Relaxed point defects in MgMo2O7 (P21/c)

Each is one defect in a periodic cell, named by the atoms that it adds and removes. Nearby atoms may have rearranged, and its site needn't be the most stable one. Unless it was free, the lattice is the bulk crystal's, which may come from another functional.

One interstitial Sc atom (Mg8Mo16O56Sc, charge +3), loosely relaxed in r2SCAN:
81
Lattice="8.1413 -5.7057 0.0191 8.1413 5.7057 0.0191 1.7475 0 13.6426" pbc="T T T"
O 8.994 -3.48 0.838
O 8.866 2.286 0.756
O 14.149 -0.616 1.032
O 5.913 -0.672 1.064
O 8.847 -0.54 1.12
Mg 7.424 3.672 1.137
Mg 7.466 -2.103 1.174
O 11.599 0.816 1.422
Mo 9.73 0.906 1.403
O 5.996 2.039 1.428
O 8.915 5.194 1.449
O 6.127 -3.565 1.568
Mo 9.677 -4.738 1.84
O 3.419 0.827 1.827
Mo 13.399 0.683 1.921
Mo 5.265 0.607 2.006
O 9.404 1.117 3.148
O 7.613 3.577 3.171
O 7.869 -1.926 3.254
O 3.758 -1.706 3.447
O 9.19 -4.285 3.468
O 5.983 0.328 3.647
O 13.515 0.306 3.599
Sc 8.035 -0.055 4.102
O 10.27 -1.545 4.332
Mo 8.317 -2.846 4.848
Mo 7.906 3.395 4.852
O 4.252 2.355 5.013
Mo 11.608 3.685 5.108
O 9.689 3.66 5.222
O 7.04 -3.88 5.271
O 7.397 1.705 5.302
O 12.324 2.153 5.438
Mo 11.266 -2.168 5.644
Mg 13.666 0.555 5.612
Mg 5.485 0.914 5.613
O 7.921 -1.3 5.686
O 15.077 -1.149 5.675
O 4.335 -0.687 5.928
O 9.697 -3.371 6.012
O 12.264 -0.783 6.096
O 5.625 0.973 7.632
O 11.05 -2.204 7.711
O 13.759 0.831 7.708
O 11.042 3.51 7.714
Mg 4.307 -0.691 8.031
O 2.71 0.657 7.994
O 10.777 0.744 8.002
O 5.813 -2.063 8.117
Mg 12.339 -0.594 8.192
O 8.305 2.324 8.168
O 8.293 -3.684 8.433
O 13.825 -2.008 8.439
Mo 10.135 -3.592 8.535
Mo 6.421 -3.592 8.643
Mo 10.149 2.25 8.557
Mo 6.489 2.185 8.655
O 4.316 -0.534 10.02
O 10.537 -3.449 10.192
O 8.628 -1.047 10.162
O 12.264 -0.387 10.171
O 10.471 2.353 10.243
O 8.543 4.772 10.184
O 6.329 1.752 10.282
O 14.146 1.905 10.292
Mo 4.641 -0.642 11.713
Mo 8.337 -0.765 11.806
Mo 12.714 -0.557 11.821
Mo 16.429 -0.679 11.854
O 6.474 -0.738 12.084
O 14.545 -0.596 12.102
O 9.09 -4.905 12.247
O 9.089 0.745 12.22
Mg 10.511 2.24 12.246
Mg 10.608 -3.527 12.287
O 12.018 3.631 12.315
O 12.049 -2.044 12.365
O 3.889 0.713 12.535
O 9.157 -2.074 12.728
O 9.092 3.679 12.702
O 11.935 0.744 12.762

One interstitial Sc atom (Mg8Mo16O56Sc, charge +1, atomic moments summing to 1.8 μB), loosely relaxed in r2SCAN:
81
Lattice="8.1413 -5.7057 0.0191 8.1413 5.7057 0.0191 1.7475 0 13.6426" pbc="T T T"
O 9.089 -3.444 0.912
O 8.711 1.999 0.902
O 6.358 -0.513 0.998
Mg 7.491 -2.109 1.12
O 14.133 -0.569 1.142
O 6.052 -3.483 1.246
O 3.64 0.244 1.191
Mo 1.731 0.539 1.245
O 5.762 2.222 1.298
Mg 7.294 3.544 1.281
O 8.866 4.869 1.374
O 9.247 -0.857 1.511
O 11.589 0.958 1.463
Mo 9.752 0.836 1.748
Mo 5.31 0.634 1.824
Mo 13.41 0.825 1.903
Sc 9.789 -2.579 2.812
O 10.089 -4.504 3.001
O 7.729 -2.252 3.211
O 7.444 3.468 3.296
O 9.526 1.13 3.391
O 3.678 -2.013 3.467
O 5.534 0.528 3.544
O 11.491 -1.799 3.59
O 13.669 0.744 3.603
Mo 7.705 -2.131 5.041
Mo 7.767 3.585 4.99
Mo 11.482 3.559 5.141
O 9.535 -2.381 5.185
O 9.597 3.603 5.349
Mo 11.457 -2.153 5.404
O 4.094 2.034 5.538
O 7.192 -0.58 5.579
O 15.229 -0.646 5.597
Mg 5.609 0.697 5.582
O 12.143 2.041 5.626
Mg 13.694 0.71 5.654
O 6.828 -3.436 5.778
O 6.954 2.264 5.803
O 4.248 -0.84 5.951
O 12.362 -0.752 6.032
O 10.944 -2.268 7.689
O 5.624 0.735 7.722
O 13.778 0.763 7.806
O 10.971 3.466 7.921
Mg 4.238 -0.759 8.061
Mg 12.358 -0.707 8.123
O 2.726 0.661 8.073
O 10.835 0.667 8.127
O 13.8 -2.156 8.263
O 5.74 -2.127 8.279
O 8.354 -3.611 8.358
O 8.328 2.155 8.36
Mo 6.454 2.051 8.597
Mo 6.478 -3.645 8.661
Mo 10.187 -3.574 8.652
Mo 10.159 2.14 8.722
O 12.412 -0.567 10.135
O 8.558 -1.003 10.199
O 4.252 -0.616 10.154
O 6.202 1.751 10.249
O 10.586 -3.408 10.325
O 14.365 1.799 10.338
O 8.647 4.803 10.305
O 10.505 2.243 10.411
Mo 4.622 -0.729 11.824
Mo 12.787 -0.645 11.816
Mo 8.324 -0.748 11.857
Mo 16.494 -0.677 11.975
O 6.442 -0.795 12.134
O 14.615 -0.594 12.186
O 9.005 0.795 12.216
O 9.142 -4.9 12.397
Mg 10.647 -3.49 12.383
O 12.188 -2.154 12.39
Mg 10.517 2.142 12.424
O 12.07 3.524 12.438
O 9.259 -2.027 12.693
O 3.784 0.607 12.711
O 11.907 0.619 12.664
O 9.144 3.668 12.807

One interstitial Sc atom (Mg8Mo16O56Sc, charge +2, atomic moments summing to 0.9 μB), loosely relaxed in r2SCAN:
81
Lattice="8.1413 -5.7057 0.0191 8.1413 5.7057 0.0191 1.7475 0 13.6426" pbc="T T T"
O 9.007 -3.446 0.801
O 8.874 2.294 0.764
O 14.151 -0.612 1.009
O 5.908 -0.651 1.054
O 8.862 -0.529 1.099
Mg 7.47 -2.085 1.194
Mg 7.424 3.671 1.158
O 11.606 0.814 1.416
Mo 9.733 0.912 1.427
O 5.988 2.083 1.415
O 8.911 5.178 1.446
O 6.117 -3.563 1.521
Mo 9.664 -4.734 1.804
Mo 13.405 0.687 1.908
O 3.424 0.836 1.874
Mo 5.266 0.64 2.002
O 7.817 -1.908 3.213
O 9.408 1.104 3.158
O 7.599 3.575 3.187
O 9.153 -4.265 3.449
O 3.741 -1.772 3.436
O 5.963 0.346 3.646
O 13.543 0.323 3.587
Sc 8.013 -0.122 4.118
O 10.316 -1.616 4.261
Mo 8.324 -2.94 4.78
Mo 7.894 3.386 4.87
O 4.276 2.346 5.047
Mo 11.6 3.657 5.103
O 9.686 3.636 5.242
O 7.064 -3.935 5.34
O 7.38 1.715 5.326
O 12.313 2.13 5.46
Mo 11.242 -2.192 5.633
Mg 13.66 0.531 5.615
Mg 5.48 0.895 5.6
O 8 -1.303 5.652
O 15.071 -1.159 5.703
O 4.319 -0.705 5.917
O 9.752 -3.329 6.111
O 12.236 -0.778 6.103
O 5.621 0.968 7.631
O 13.756 0.831 7.716
O 11.039 3.505 7.742
O 11.128 -2.206 7.774
Mg 4.3 -0.69 8.015
O 2.721 0.649 7.995
O 10.78 0.743 8.03
O 5.808 -2.051 8.105
Mg 12.353 -0.603 8.167
O 8.308 2.307 8.184
O 8.283 -3.677 8.427
Mo 10.141 -3.58 8.489
O 13.86 -2.008 8.46
Mo 6.426 -3.579 8.625
Mo 10.149 2.243 8.58
Mo 6.49 2.168 8.656
O 4.32 -0.545 10.009
O 12.285 -0.359 10.149
O 10.485 -3.446 10.17
O 8.609 -1 10.179
O 8.549 4.765 10.195
O 6.326 1.729 10.285
O 14.164 1.93 10.284
O 10.463 2.348 10.271
Mo 4.634 -0.633 11.704
Mo 8.324 -0.74 11.826
Mo 12.718 -0.537 11.801
Mo 16.431 -0.676 11.865
O 6.459 -0.723 12.095
O 14.548 -0.592 12.096
O 9.088 -4.898 12.249
O 9.08 0.767 12.246
Mg 10.593 -3.505 12.274
O 12.04 -2.028 12.324
Mg 10.512 2.247 12.273
O 12.01 3.646 12.317
O 3.877 0.729 12.508
O 9.146 -2.058 12.725
O 11.943 0.762 12.739
O 9.097 3.685 12.709
